Relaxed structures: P42/mnm CoGa3(111) on F-43m BN(111)B

1 cell of CoGa3(111) on 12 of BN(111)B, with [01-1] along [1-21]; the film is strained by +1.5% and −0.6% in the plane and −0.1% along its normal. The learned potential PET-MAD placed the film on the substrate, for up to three pairs of terminations. DFT then relaxed up to 6 Å on each side of the interface, with the rest of the substrate held and the rest of the film rigid, and the same atoms of each slab alone.

The interface (108 B, 16 Co, 48 Ga and 108 N atoms), relaxed in r2SCAN+rVV10:
280
Lattice="0 8.8441 0 -7.6592 -4.422 0 0 0 46.08" pbc="T T F"
B -6.435 -2.24 6.869
B -5.106 0.06 6.871
B 0 0.06 6.871
B -6.33 2.182 6.87
B -3.882 2.182 6.869
B -1.224 2.182 6.87
B -2.553 4.482 6.871
B -3.777 6.604 6.87
B -1.329 6.604 6.869
N -5.106 -1.474 7.007
N -2.553 2.948 7.007
N 0 7.37 7.007
N -6.429 -3.657 7.055
N -6.336 0.764 7.058
N -3.876 0.765 7.055
N -1.23 0.764 7.058
N -5.106 2.897 7.056
N 0 2.897 7.056
N -3.783 5.186 7.058
N -1.323 5.187 7.055
N -2.553 7.319 7.056
B -2.553 -1.463 8.623
B -6.392 0.733 8.621
B -3.82 0.733 8.621
B -1.286 0.733 8.621
B -5.106 2.959 8.623
B 0 2.959 8.623
B -6.373 5.155 8.621
B -3.839 5.155 8.621
B -1.267 5.155 8.621
B -5.106 -1.473 8.717
B -2.553 2.949 8.717
B 0 7.371 8.717
N -5.107 -2.948 9.157
N -6.384 -0.737 9.157
N -3.83 -0.736 9.157
N -1.278 -0.737 9.157
N -5.107 1.474 9.183
N -2.554 1.474 9.157
N -0.001 1.474 9.183
N -6.383 3.686 9.157
N -3.831 3.685 9.157
N -1.277 3.686 9.157
N -2.554 5.896 9.183
N -0.001 5.896 9.157
B -5.106 -2.948 10.73
B -6.383 -0.737 10.73
B -3.83 -0.737 10.73
B -1.276 -0.737 10.73
B -5.106 1.474 10.73
B -2.553 1.474 10.73
B 0 1.474 10.73
B -6.383 3.685 10.73
B -3.83 3.685 10.73
B -1.276 3.685 10.73
B -2.553 5.896 10.73
B 0 5.896 10.73
N -6.383 -2.211 11.251
N -3.83 -2.211 11.251
N -5.106 0 11.251
N -2.553 0 11.251
N 0 0 11.251
N -6.383 2.211 11.251
N -3.83 2.211 11.251
N -1.276 2.211 11.251
N -5.106 4.422 11.251
N -2.553 4.422 11.251
N 0 4.422 11.251
N -1.276 6.633 11.251
B -6.383 -2.211 12.815
B -3.83 -2.211 12.815
B -5.106 0 12.815
B -2.553 0 12.815
B 0 0 12.815
B -6.383 2.211 12.815
B -3.83 2.211 12.815
B -1.276 2.211 12.815
B -5.106 4.422 12.815
B -2.553 4.422 12.815
B 0 4.422 12.815
B -1.276 6.633 12.815
N -6.383 -3.685 13.336
N -5.106 -1.474 13.336
N -2.553 -1.474 13.336
N -6.383 0.737 13.336
N -3.83 0.737 13.336
N -1.276 0.737 13.336
N -5.106 2.948 13.336
N -2.553 2.948 13.336
N 0 2.948 13.336
N -3.83 5.159 13.336
N -1.276 5.159 13.336
N 0 7.37 13.336
B -6.383 -3.685 14.899
B -5.106 -1.474 14.899
B -2.553 -1.474 14.899
B -6.383 0.737 14.899
B -3.83 0.737 14.899
B -1.276 0.737 14.899
B -5.106 2.948 14.899
B -2.553 2.948 14.899
B 0 2.948 14.899
B -3.83 5.159 14.899
B -1.276 5.159 14.899
B 0 7.37 14.899
N -5.106 -2.948 15.42
N -6.383 -0.737 15.42
N -3.83 -0.737 15.42
N -1.276 -0.737 15.42
N -5.106 1.474 15.42
N -2.553 1.474 15.42
N 0 1.474 15.42
N -6.383 3.685 15.42
N -3.83 3.685 15.42
N -1.276 3.685 15.42
N -2.553 5.896 15.42
N 0 5.896 15.42
B -5.106 -2.948 16.984
B -6.383 -0.737 16.984
B -3.83 -0.737 16.984
B -1.276 -0.737 16.984
B -5.106 1.474 16.984
B -2.553 1.474 16.984
B 0 1.474 16.984
B -6.383 3.685 16.984
B -3.83 3.685 16.984
B -1.276 3.685 16.984
B -2.553 5.896 16.984
B 0 5.896 16.984
N -6.383 -2.211 17.505
N -3.83 -2.211 17.505
N -5.106 0 17.505
N -2.553 0 17.505
N 0 0 17.505
N -6.383 2.211 17.505
N -3.83 2.211 17.505
N -1.276 2.211 17.505
N -5.106 4.422 17.505
N -2.553 4.422 17.505
N 0 4.422 17.505
N -1.276 6.633 17.505
B -6.383 -2.211 19.068
B -3.83 -2.211 19.068
B -5.106 0 19.068
B -2.553 0 19.068
B 0 0 19.068
B -6.383 2.211 19.068
B -3.83 2.211 19.068
B -1.276 2.211 19.068
B -5.106 4.422 19.068
B -2.553 4.422 19.068
B 0 4.422 19.068
B -1.276 6.633 19.068
N -6.383 -3.685 19.59
N -5.106 -1.474 19.59
N -2.553 -1.474 19.59
N -6.383 0.737 19.59
N -3.83 0.737 19.59
N -1.276 0.737 19.59
N -5.106 2.948 19.59
N -2.553 2.948 19.59
N 0 2.948 19.59
N -3.83 5.159 19.59
N -1.276 5.159 19.59
N 0 7.37 19.59
B -6.383 -3.682 21.149
B -5.104 -1.473 21.149
B -6.378 0.734 21.147
B -7.658 2.95 21.149
B -5.104 2.947 21.148
B -2.556 -1.475 21.157
B -3.824 0.737 21.162
B -1.283 0.741 21.167
B -2.551 2.945 21.17
B -0.005 2.952 21.154
B -3.827 5.157 21.157
B -1.279 5.154 21.163
N -5.101 -2.945 21.656
N -6.39 -0.738 21.662
N -3.829 -0.74 21.665
N -7.657 1.474 21.664
N -5.102 1.479 21.661
N -2.559 1.478 21.707
N -0.001 1.48 21.667
N -6.384 3.682 21.653
N -3.826 3.675 21.676
N -1.275 3.685 21.683
N -2.549 5.9 21.686
N -1.28 8.101 21.676
B -3.848 -0.75 23.247
B -6.383 -0.718 23.234
B -1.269 -0.72 23.244
B -7.61 1.445 23.218
B -5.124 1.46 23.225
B -0.008 1.474 23.229
B -6.377 3.684 23.221
B -5.076 5.892 23.22
B -2.541 1.469 23.329
B -3.84 3.704 23.252
B -1.271 3.687 23.289
B -2.576 5.893 23.271
N -7.656 -4.416 23.701
N -6.359 -2.213 23.734
N -5.12 0.005 23.688
N -6.37 2.214 23.727
N -5.113 4.426 23.683
N -2.56 4.426 23.743
N -3.84 -2.209 23.769
N -7.658 0.007 23.769
N -2.562 -0.018 23.755
N -3.869 2.209 23.831
N -1.259 2.209 23.782
N -1.241 6.632 23.802
B -0.644 6.369 25.145
B -6.178 -2.187 25.224
B -4.305 2.22 25.293
Ga -0.038 8.597 25.635
Ga -2.787 -0.25 25.677
Ga -5.362 -0.022 25.669
Ga -0.637 2.235 25.71
Ga -5.102 4.4 25.663
Ga -2.538 4.848 25.666
Co -4.245 -2.213 25.837
Co -6.328 2.27 25.783
Co -0.115 4.643 25.84
Ga -3.163 2.025 27.006
Co -1.329 0.502 27.355
Ga -1.266 3.739 27.633
Ga -2.551 7.027 27.617
Ga -4.944 -2.602 27.952
Ga -6.865 1.065 27.983
Ga -6.697 3.787 28.02
Ga -0.101 1.484 29.049
Co -2.375 2.367 29.214
Ga -2.32 -0.059 29.383
Ga -3.506 4.363 29.557
Ga -4.57 1.754 29.696
Co -5.696 5.3 29.916
Co -3.346 6.706 29.929
Ga -0.806 3.905 30.148
Ga -5.474 -1.071 30.165
Co -6.626 0.929 30.437
Ga -6.544 3.311 30.818
Ga -1.179 6.385 30.837
Ga -2.167 1.937 31.537
Ga -7.033 -2.884 31.709
Ga -3.202 -0.67 31.708
Ga -4.24 5.571 31.877
Ga -7.531 -0.23 32.591
Ga -5.233 1.111 32.58
Co -7.412 2.2 32.824
Ga -0.89 -0.239 33.282
Co -3.085 0.809 33.504
Co -0.718 2.184 33.498
Ga -5.731 3.707 33.5
Ga -1.899 5.914 33.501
Ga -2.914 3.229 33.719
Co -4.052 5.218 34.184
Ga -6.242 -2.573 34.536
Ga -3.874 -1.203 34.529
Ga -7.238 1.897 35.122
Ga -4.446 1.403 35.278
Ga -0.551 3.665 35.269
Ga -1.667 1.1 35.454
Ga -4.982 4.091 36.159
Ga -2.607 5.467 36.156
Co -4.802 -2.325 36.489
Ga -5.951 -0.337 37.035
Co -5.81 2.066 37.008
Co -0.445 5.164 37.008
Ga -6.892 -3.041 37.421
Ga -3.138 -0.87 37.419
Ga -0.331 7.625 37.451
Co -1.512 0.819 37.681
Ga -3.637 1.798 37.921
Ga -1.305 3.151 37.906
Ga -4.232 5.529 38.621
Ga -5.602 3.499 38.972
Ga -1.789 5.707 38.965
Ga -6.879 1.27 39.285

The strained slab of P42/mnm CoGa3(111) alone (16 Co and 48 Ga atoms), relaxed in r2SCAN+rVV10:
64
Lattice="0 8.8441 0 -7.6592 -4.422 0 0 0 26.88" pbc="T T F"
Ga -5.112 4.174 6.532
Ga -2.628 5.587 6.539
Co -4.787 -2.346 6.773
Ga -6.02 -0.242 6.845
Ga -7.094 -2.846 7.003
Ga -3.213 -0.593 6.974
Ga -0.362 7.669 7.271
Co -5.897 2.164 7.462
Co -0.495 5.29 7.461
Co -1.497 0.772 7.997
Ga -3.665 1.833 8.024
Ga -1.306 3.182 8.015
Ga -4.672 -2.567 8.984
Ga -5.778 3.714 9.125
Ga -1.888 5.98 9.123
Ga -6.732 0.999 9.303
Ga -2.444 -0.295 9.914
Ga -0.077 1.079 9.895
Co -2.274 2.127 10.211
Ga -3.41 4.108 10.677
Ga -4.423 1.451 10.857
Ga -0.61 3.65 10.851
Co -5.612 5.154 10.943
Co -3.234 6.535 10.94
Ga -5.409 -1.294 11.255
Co -6.555 0.698 11.595
Ga -6.452 3.136 11.832
Ga -1.086 6.211 11.851
Ga -2.075 1.763 12.552
Ga -6.941 -3.058 12.724
Ga -3.109 -0.845 12.723
Ga -4.148 5.396 12.891
Ga -7.438 -0.404 13.605
Ga -5.141 0.937 13.594
Co -7.32 2.026 13.838
Ga -0.798 -0.413 14.297
Co -2.993 0.634 14.519
Co -0.626 2.01 14.513
Ga -5.639 3.533 14.514
Ga -1.807 5.739 14.515
Ga -2.822 3.054 14.733
Co -3.959 5.043 15.198
Ga -3.782 -1.377 15.543
Ga -6.15 -2.747 15.551
Ga -7.145 1.723 16.136
Ga -4.354 1.229 16.293
Ga -0.459 3.491 16.283
Ga -1.574 0.926 16.468
Ga -4.89 3.917 17.173
Ga -2.515 5.292 17.17
Co -4.71 -2.499 17.503
Ga -5.859 -0.512 18.049
Co -5.717 1.892 18.023
Co -0.352 4.989 18.022
Ga -6.8 -3.215 18.435
Ga -3.046 -1.045 18.433
Ga -0.238 7.45 18.466
Co -1.42 0.644 18.696
Ga -3.545 1.624 18.935
Ga -1.212 2.977 18.921
Ga -4.14 5.355 19.635
Ga -5.51 3.325 19.986
Ga -1.697 5.533 19.979
Ga -6.787 1.096 20.3

The interface (108 B, 16 Co, 48 Ga and 108 N atoms), relaxed in r2SCAN+rVV10:
280
Lattice="0 8.8441 0 -7.6592 -4.422 0 0 0 46.08" pbc="T T F"
B -6.435 -2.24 6.888
B -5.106 0.06 6.89
B 0 0.06 6.89
B -6.33 2.182 6.89
B -3.882 2.182 6.888
B -1.224 2.182 6.89
B -2.553 4.482 6.89
B -3.777 6.604 6.89
B -1.329 6.604 6.888
N -5.106 -1.474 7.026
N -2.553 2.948 7.026
N 0 7.37 7.026
N -6.429 -3.657 7.074
N -6.336 0.764 7.077
N -3.876 0.765 7.074
N -1.23 0.764 7.077
N -5.106 2.897 7.075
N 0 2.897 7.075
N -3.783 5.186 7.077
N -1.323 5.187 7.074
N -2.553 7.319 7.075
B -2.553 -1.463 8.642
B -6.392 0.733 8.641
B -3.82 0.733 8.64
B -1.286 0.733 8.641
B -5.106 2.959 8.642
B 0 2.959 8.642
B -6.373 5.155 8.64
B -3.839 5.155 8.641
B -1.267 5.155 8.64
B -5.106 -1.473 8.736
B -2.553 2.949 8.736
B 0 7.371 8.736
N -5.107 -2.948 9.176
N -6.384 -0.737 9.176
N -3.83 -0.736 9.176
N -1.278 -0.737 9.176
N -5.107 1.474 9.202
N -2.554 1.474 9.176
N -0.001 1.474 9.202
N -6.383 3.686 9.176
N -3.831 3.685 9.176
N -1.277 3.686 9.176
N -2.554 5.896 9.202
N -0.001 5.896 9.176
B -5.106 -2.948 10.749
B -6.383 -0.737 10.749
B -3.83 -0.737 10.749
B -1.276 -0.737 10.749
B -5.106 1.474 10.749
B -2.553 1.474 10.749
B 0 1.474 10.749
B -6.383 3.685 10.749
B -3.83 3.685 10.749
B -1.276 3.685 10.749
B -2.553 5.896 10.749
B 0 5.896 10.749
N -6.383 -2.211 11.271
N -3.83 -2.211 11.271
N -5.106 0 11.271
N -2.553 0 11.271
N 0 0 11.271
N -6.383 2.211 11.271
N -3.83 2.211 11.271
N -1.276 2.211 11.271
N -5.106 4.422 11.271
N -2.553 4.422 11.271
N 0 4.422 11.271
N -1.276 6.633 11.271
B -6.383 -2.211 12.834
B -3.83 -2.211 12.834
B -5.106 0 12.834
B -2.553 0 12.834
B 0 0 12.834
B -6.383 2.211 12.834
B -3.83 2.211 12.834
B -1.276 2.211 12.834
B -5.106 4.422 12.834
B -2.553 4.422 12.834
B 0 4.422 12.834
B -1.276 6.633 12.834
N -6.383 -3.685 13.355
N -5.106 -1.474 13.355
N -2.553 -1.474 13.355
N -6.383 0.737 13.355
N -3.83 0.737 13.355
N -1.276 0.737 13.355
N -5.106 2.948 13.355
N -2.553 2.948 13.355
N 0 2.948 13.355
N -3.83 5.159 13.355
N -1.276 5.159 13.355
N 0 7.37 13.355
B -6.383 -3.685 14.919
B -5.106 -1.474 14.919
B -2.553 -1.474 14.919
B -6.383 0.737 14.919
B -3.83 0.737 14.919
B -1.276 0.737 14.919
B -5.106 2.948 14.919
B -2.553 2.948 14.919
B 0 2.948 14.919
B -3.83 5.159 14.919
B -1.276 5.159 14.919
B 0 7.37 14.919
N -5.106 -2.948 15.44
N -6.383 -0.737 15.44
N -3.83 -0.737 15.44
N -1.276 -0.737 15.44
N -5.106 1.474 15.44
N -2.553 1.474 15.44
N 0 1.474 15.44
N -6.383 3.685 15.44
N -3.83 3.685 15.44
N -1.276 3.685 15.44
N -2.553 5.896 15.44
N 0 5.896 15.44
B -5.106 -2.948 17.003
B -6.383 -0.737 17.003
B -3.83 -0.737 17.003
B -1.276 -0.737 17.003
B -5.106 1.474 17.003
B -2.553 1.474 17.003
B 0 1.474 17.003
B -6.383 3.685 17.003
B -3.83 3.685 17.003
B -1.276 3.685 17.003
B -2.553 5.896 17.003
B 0 5.896 17.003
N -6.383 -2.211 17.524
N -3.83 -2.211 17.524
N -5.106 0 17.524
N -2.553 0 17.524
N 0 0 17.524
N -6.383 2.211 17.524
N -3.83 2.211 17.524
N -1.276 2.211 17.524
N -5.106 4.422 17.524
N -2.553 4.422 17.524
N 0 4.422 17.524
N -1.276 6.633 17.524
B -6.383 -2.211 19.088
B -3.83 -2.211 19.088
B -5.106 0 19.088
B -2.553 0 19.088
B 0 0 19.088
B -6.383 2.211 19.088
B -3.83 2.211 19.088
B -1.276 2.211 19.088
B -5.106 4.422 19.088
B -2.553 4.422 19.088
B 0 4.422 19.088
B -1.276 6.633 19.088
N -6.383 -3.685 19.609
N -5.106 -1.474 19.609
N -2.553 -1.474 19.609
N -6.383 0.737 19.609
N -3.83 0.737 19.609
N -1.276 0.737 19.609
N -5.106 2.948 19.609
N -2.553 2.948 19.609
N 0 2.948 19.609
N -3.83 5.159 19.609
N -1.276 5.159 19.609
N 0 7.37 19.609
B -5.106 -1.472 21.179
B -2.556 -1.471 21.168
B -6.379 0.738 21.186
B -3.832 0.732 21.184
B -1.276 0.74 21.157
B -7.645 2.945 21.172
B -5.106 2.945 21.185
B -2.552 2.951 21.172
B -0.006 2.953 21.177
B -6.383 5.154 21.174
B -3.83 5.16 21.178
B -1.274 5.153 21.173
N -7.652 -2.947 21.669
N -5.12 -2.942 21.695
N -6.379 -0.74 21.706
N -3.836 -0.743 21.701
N -7.653 1.473 21.692
N -5.105 1.475 21.724
N -2.562 1.473 21.674
N -6.37 3.677 21.703
N -3.83 3.679 21.695
N -1.286 3.692 21.685
N -2.543 5.905 21.681
N -1.267 8.104 21.663
B -1.255 -0.714 23.199
B -2.488 1.462 23.238
B -0.061 1.466 23.224
B -2.555 5.892 23.237
B -6.389 -0.705 23.285
B -3.831 -0.748 23.305
B -7.635 1.465 23.27
B -5.146 1.462 23.324
B -6.367 3.684 23.322
B -3.822 3.722 23.262
B -1.295 3.661 23.3
B -5.102 5.887 23.26
N -7.646 -4.409 23.715
N -2.532 -0.014 23.698
N -1.277 2.201 23.7
N -0.018 4.418 23.745
N -6.415 -2.204 23.841
N -5.102 -0.001 23.809
N -6.401 2.205 23.839
N -3.814 2.217 23.823
N -5.078 4.445 23.777
N -2.577 4.449 23.774
N -3.829 6.609 23.761
N -1.254 6.653 23.759
B -6.968 -2.228 25.184
B -3.598 1.993 25.201
B -1.004 6.899 25.199
Ga -3.802 5.299 25.269
Ga -2.243 -0.163 25.597
Ga -0.072 4.306 25.713
Ga -7.388 4.395 25.734
Ga -5.22 0.265 25.861
Co -6.921 2.096 26.011
Co -3.265 1.349 26.842
Co -0.316 2.115 26.759
Ga -5.089 3.322 26.877
Ga -2.314 3.472 27.03
Ga -1.603 6.273 27.119
Ga -5.796 -2.46 27.525
Co -3.735 5.253 27.553
Ga -3.697 -0.979 27.77
Ga -6.998 1.901 28.42
Ga -1.424 1.009 28.63
Ga -0.086 3.578 28.675
Ga -4.154 1.596 28.883
Ga -4.846 4.236 29.475
Ga -2.424 5.359 29.565
Co -4.59 -2.231 29.724
Ga -5.679 -0.24 30.3
Ga -6.768 -2.918 30.394
Ga -2.878 -0.77 30.412
Co -5.641 2.226 30.447
Co -0.251 5.191 30.424
Ga -0.132 7.629 30.689
Co -1.252 0.794 31.102
Ga -3.436 1.876 31.348
Ga -1.142 3.224 31.329
Ga -4.425 6.272 32.049
Ga -5.46 3.665 32.22
Ga -1.631 5.873 32.221
Ga -6.498 1.062 32.389
Ga -7.491 -3.397 33.091
Ga -2.129 -0.317 33.103
Co -2.01 2.113 33.336
Ga -3.148 4.096 33.794
Ga -4.157 1.401 33.996
Ga -0.321 3.624 34.003
Co -5.335 5.129 33.993
Co -2.954 6.504 34.008
Ga -5.136 -1.294 34.278
Co -6.3 0.693 34.691
Ga -6.121 3.129 35.035
Ga -0.842 6.171 35.081
Ga -1.845 1.798 35.626
Ga -6.686 -3.112 35.77
Ga -2.805 -0.882 35.808
Ga -3.901 5.371 35.977
Ga -4.866 0.951 36.635
Ga -7.232 -0.423 36.703
Co -7.042 2.031 36.969
Co -2.692 0.64 37.535
Co -0.394 1.973 37.455
Ga -0.522 8.444 37.578
Ga -5.361 3.441 37.949
Ga -2.474 3.083 38.07
Ga -1.427 5.625 38.055
Co -3.75 5.127 38.211
Ga -5.905 -2.675 38.378
Ga -3.44 -1.413 38.447
Ga -6.735 0.944 39.189
Ga -4.21 1.114 39.249

The strained slab of P42/mnm CoGa3(111) alone (16 Co and 48 Ga atoms), relaxed in r2SCAN+rVV10:
64
Lattice="0 8.8441 0 -7.6592 -4.422 0 0 0 28" pbc="T T F"
Ga -4.737 6.091 6.927
Ga -3.205 -0.717 6.972
Ga -7.46 -0.204 7.798
Ga -5.074 1.281 7.755
Co -7.213 2.168 8.005
Ga -0.694 -0.094 8.132
Ga -5.662 3.936 8.136
Ga -1.845 6.077 8.214
Ga -2.74 3.287 8.616
Co -2.951 0.89 8.664
Co -0.614 2.24 8.755
Co -3.907 5.272 9.208
Ga -6.103 -2.498 9.464
Ga -3.702 -1.156 9.599
Ga -7.118 1.935 10.238
Ga -4.301 1.594 10.389
Ga -0.533 3.762 10.421
Ga -1.529 1.068 10.575
Ga -4.865 4.173 11.118
Ga -2.482 5.559 11.148
Co -4.692 -2.256 11.523
Ga -5.825 -0.254 11.962
Ga -6.85 -2.952 12.147
Ga -3.016 -0.738 12.216
Co -5.647 2.178 12.182
Co -0.367 5.204 12.215
Ga -0.17 7.609 12.514
Co -1.319 0.759 12.881
Ga -3.504 1.841 13.128
Ga -1.21 3.189 13.109
Ga -4.493 6.238 13.828
Ga -5.527 3.63 13.999
Ga -1.699 5.838 14.001
Ga -6.566 1.027 14.168
Ga -7.558 -3.432 14.87
Ga -2.197 -0.352 14.882
Co -2.078 2.078 15.115
Ga -3.216 4.062 15.573
Ga -4.225 1.367 15.775
Ga -0.389 3.589 15.782
Co -5.403 5.094 15.773
Co -3.022 6.469 15.787
Ga -5.204 -1.328 16.057
Co -6.368 0.658 16.47
Ga -6.188 3.094 16.814
Ga -0.91 6.136 16.86
Ga -1.913 1.764 17.405
Ga -6.753 -3.147 17.549
Ga -2.873 -0.917 17.587
Ga -3.968 5.336 17.756
Ga -4.934 0.917 18.414
Ga -7.3 -0.458 18.482
Co -7.11 1.996 18.748
Co -0.461 1.938 19.235
Co -2.76 0.605 19.314
Ga -0.59 8.41 19.357
Ga -5.428 3.406 19.728
Ga -2.542 3.048 19.849
Ga -1.495 5.591 19.834
Co -3.818 5.092 19.99
Ga -5.972 -2.709 20.157
Ga -3.508 -1.448 20.226
Ga -6.802 0.909 20.968
Ga -4.278 1.08 21.029

The interface (108 B, 16 Co, 48 Ga and 108 N atoms), relaxed in r2SCAN+rVV10:
280
Lattice="0 8.8441 0 -7.6592 -4.422 0 0 0 46.08" pbc="T T F"
B -6.435 -2.24 6.991
B -5.106 0.06 6.992
B 0 0.06 6.992
B -6.33 2.182 6.992
B -3.882 2.182 6.991
B -1.224 2.182 6.992
B -2.553 4.482 6.992
B -3.777 6.604 6.992
B -1.329 6.604 6.991
N -5.106 -1.474 7.129
N -2.553 2.948 7.129
N 0 7.37 7.129
N -6.429 -3.657 7.177
N -6.336 0.764 7.18
N -3.876 0.765 7.177
N -1.23 0.764 7.18
N -5.106 2.897 7.178
N 0 2.897 7.178
N -3.783 5.186 7.18
N -1.323 5.187 7.177
N -2.553 7.319 7.178
B -2.553 -1.463 8.744
B -6.392 0.733 8.743
B -3.82 0.733 8.743
B -1.286 0.733 8.743
B -5.106 2.959 8.744
B 0 2.959 8.744
B -6.373 5.155 8.743
B -3.839 5.155 8.743
B -1.267 5.155 8.743
B -5.106 -1.473 8.838
B -2.553 2.949 8.838
B 0 7.371 8.838
N -5.107 -2.948 9.279
N -6.384 -0.737 9.279
N -3.83 -0.736 9.279
N -1.278 -0.737 9.279
N -5.107 1.474 9.305
N -2.554 1.474 9.279
N -0.001 1.474 9.305
N -6.383 3.686 9.279
N -3.831 3.685 9.279
N -1.277 3.686 9.279
N -2.554 5.896 9.305
N -0.001 5.896 9.279
B -5.106 -2.948 10.852
B -6.383 -0.737 10.852
B -3.83 -0.737 10.852
B -1.276 -0.737 10.852
B -5.106 1.474 10.852
B -2.553 1.474 10.852
B 0 1.474 10.852
B -6.383 3.685 10.852
B -3.83 3.685 10.852
B -1.276 3.685 10.852
B -2.553 5.896 10.852
B 0 5.896 10.852
N -6.383 -2.211 11.373
N -3.83 -2.211 11.373
N -5.106 0 11.373
N -2.553 0 11.373
N 0 0 11.373
N -6.383 2.211 11.373
N -3.83 2.211 11.373
N -1.276 2.211 11.373
N -5.106 4.422 11.373
N -2.553 4.422 11.373
N 0 4.422 11.373
N -1.276 6.633 11.373
B -6.383 -2.211 12.936
B -3.83 -2.211 12.936
B -5.106 0 12.936
B -2.553 0 12.936
B 0 0 12.936
B -6.383 2.211 12.936
B -3.83 2.211 12.936
B -1.276 2.211 12.936
B -5.106 4.422 12.936
B -2.553 4.422 12.936
B 0 4.422 12.936
B -1.276 6.633 12.936
N -6.383 -3.685 13.458
N -5.106 -1.474 13.458
N -2.553 -1.474 13.458
N -6.383 0.737 13.458
N -3.83 0.737 13.458
N -1.276 0.737 13.458
N -5.106 2.948 13.458
N -2.553 2.948 13.458
N 0 2.948 13.458
N -3.83 5.159 13.458
N -1.276 5.159 13.458
N 0 7.37 13.458
B -6.383 -3.685 15.021
B -5.106 -1.474 15.021
B -2.553 -1.474 15.021
B -6.383 0.737 15.021
B -3.83 0.737 15.021
B -1.276 0.737 15.021
B -5.106 2.948 15.021
B -2.553 2.948 15.021
B 0 2.948 15.021
B -3.83 5.159 15.021
B -1.276 5.159 15.021
B 0 7.37 15.021
N -5.106 -2.948 15.542
N -6.383 -0.737 15.542
N -3.83 -0.737 15.542
N -1.276 -0.737 15.542
N -5.106 1.474 15.542
N -2.553 1.474 15.542
N 0 1.474 15.542
N -6.383 3.685 15.542
N -3.83 3.685 15.542
N -1.276 3.685 15.542
N -2.553 5.896 15.542
N 0 5.896 15.542
B -5.106 -2.948 17.105
B -6.383 -0.737 17.105
B -3.83 -0.737 17.105
B -1.276 -0.737 17.105
B -5.106 1.474 17.105
B -2.553 1.474 17.105
B 0 1.474 17.105
B -6.383 3.685 17.105
B -3.83 3.685 17.105
B -1.276 3.685 17.105
B -2.553 5.896 17.105
B 0 5.896 17.105
N -6.383 -2.211 17.627
N -3.83 -2.211 17.627
N -5.106 0 17.627
N -2.553 0 17.627
N 0 0 17.627
N -6.383 2.211 17.627
N -3.83 2.211 17.627
N -1.276 2.211 17.627
N -5.106 4.422 17.627
N -2.553 4.422 17.627
N 0 4.422 17.627
N -1.276 6.633 17.627
B -6.383 -2.211 19.19
B -3.83 -2.211 19.19
B -5.106 0 19.19
B -2.553 0 19.19
B 0 0 19.19
B -6.383 2.211 19.19
B -3.83 2.211 19.19
B -1.276 2.211 19.19
B -5.106 4.422 19.19
B -2.553 4.422 19.19
B 0 4.422 19.19
B -1.276 6.633 19.19
N -6.383 -3.685 19.711
N -5.106 -1.474 19.711
N -2.553 -1.474 19.711
N -6.383 0.737 19.711
N -3.83 0.737 19.711
N -1.276 0.737 19.711
N -5.106 2.948 19.711
N -2.553 2.948 19.711
N 0 2.948 19.711
N -3.83 5.159 19.711
N -1.276 5.159 19.711
N 0 7.37 19.711
B -6.392 -3.687 21.283
B -5.107 -1.477 21.253
B -6.381 0.742 21.274
B -3.827 0.745 21.255
B -1.256 0.741 21.278
B -5.11 2.942 21.305
B -0.007 2.941 21.276
B -2.55 2.959 21.266
B -3.828 5.147 21.287
B -1.281 5.157 21.29
B -2.546 7.373 21.276
B -0.002 7.375 21.296
N -3.822 -0.731 21.748
N -2.542 1.486 21.73
N -7.643 -2.946 21.818
N -6.39 -0.738 21.753
N -1.278 -0.732 21.825
N -5.1 1.462 21.818
N -6.391 3.688 21.82
N -3.831 3.666 21.829
N -1.281 3.693 21.79
N -5.104 5.885 21.77
N -2.564 5.905 21.821
N -0.003 5.898 21.805
B -2.482 1.521 23.23
B -6.415 -0.739 23.283
B -3.818 -0.703 23.271
B -5.105 5.883 23.304
B -1.277 -0.698 23.434
B -5.094 1.44 23.437
B -7.642 1.457 23.372
B -6.402 3.686 23.421
B -1.278 3.66 23.397
B -2.578 5.903 23.414
B -0.018 1.49 23.499
B -3.813 3.658 23.451
N -5.118 -0.091 23.821
N -7.645 -0.027 23.849
N -2.596 0.08 23.833
N -1.284 2.218 23.84
N -6.294 -2.167 23.89
N -3.902 -2.141 23.867
N -3.772 2.109 23.932
N -6.365 2.202 23.888
N -5.107 4.427 23.886
N -2.571 4.431 23.891
N -1.287 6.627 23.928
N -0.021 0.013 23.961
B -5.118 -1.415 24.737
B -3.037 1.078 24.966
B -1.165 6.503 25.451
Ga -5.125 4.573 25.801
Ga -2.442 4.698 25.836
Ga -7.653 -0.024 25.856
Ga -6.64 2.205 25.852
Ga -0.538 -0.212 26.063
Ga -5.098 -0.377 26.718
Ga -2.869 7.097 26.715
Co -2.8 0.632 26.825
Ga -1.171 2.245 27.05
Ga -4.04 2.437 27.408
Co -6.149 3.638 27.634
Co -3.821 4.973 27.686
Ga -6.018 -2.811 27.919
Co -7.173 -0.823 28.159
Ga -6.799 1.529 28.495
Ga -1.694 4.543 28.561
Ga -2.737 0.33 29.14
Ga -0.089 8.657 29.177
Ga -3.658 6.579 29.301
Ga -4.809 3.921 29.573
Ga -5.677 -0.549 30.058
Ga -0.377 2.451 30.122
Co -0.238 4.905 30.457
Ga -1.391 6.918 30.899
Co -1.225 0.494 31.149
Co -3.592 -0.881 31.155
Ga -6.238 2.017 31.151
Ga -2.406 4.224 31.152
Ga -3.421 1.539 31.37
Co -4.554 3.522 31.828
Ga -6.739 4.605 32.075
Ga -4.445 5.952 32.056
Ga -0.069 4.579 32.776
Ga -4.934 -0.242 32.948
Ga -1.103 1.972 32.947
Ga -2.142 -0.632 33.115
Ga -5.432 2.412 33.829
Ga -3.134 3.753 33.818
Co -5.313 4.842 34.062
Ga -6.458 -2.02 34.479
Co -6.27 0.391 34.716
Co -0.981 3.44 34.719
Ga -7.452 4.122 34.793
Ga -3.619 6.341 34.783
Ga -0.796 5.867 35.003
Co -1.944 -0.995 35.43
Ga -4.139 0.054 35.761
Ga -1.761 1.431 35.755
Ga -5.138 4.543 36.341
Ga -6.129 1.874 36.497
Ga -2.327 4.066 36.503
Ga -7.186 -0.752 36.686
Ga -2.886 6.775 37.59
Ga -0.539 8.128 37.597
Co -2.716 0.341 37.673
Co -5.971 3.383 38.191
Co -3.719 4.683 38.193
Ga -3.849 2.304 38.339
Ga -4.768 -0.431 38.633
Ga -1.019 1.735 38.631
Ga -5.855 -3.063 38.771
Co -7.064 -0.972 38.922
Ga -6.82 1.392 39.082
Ga -1.576 4.412 39.098
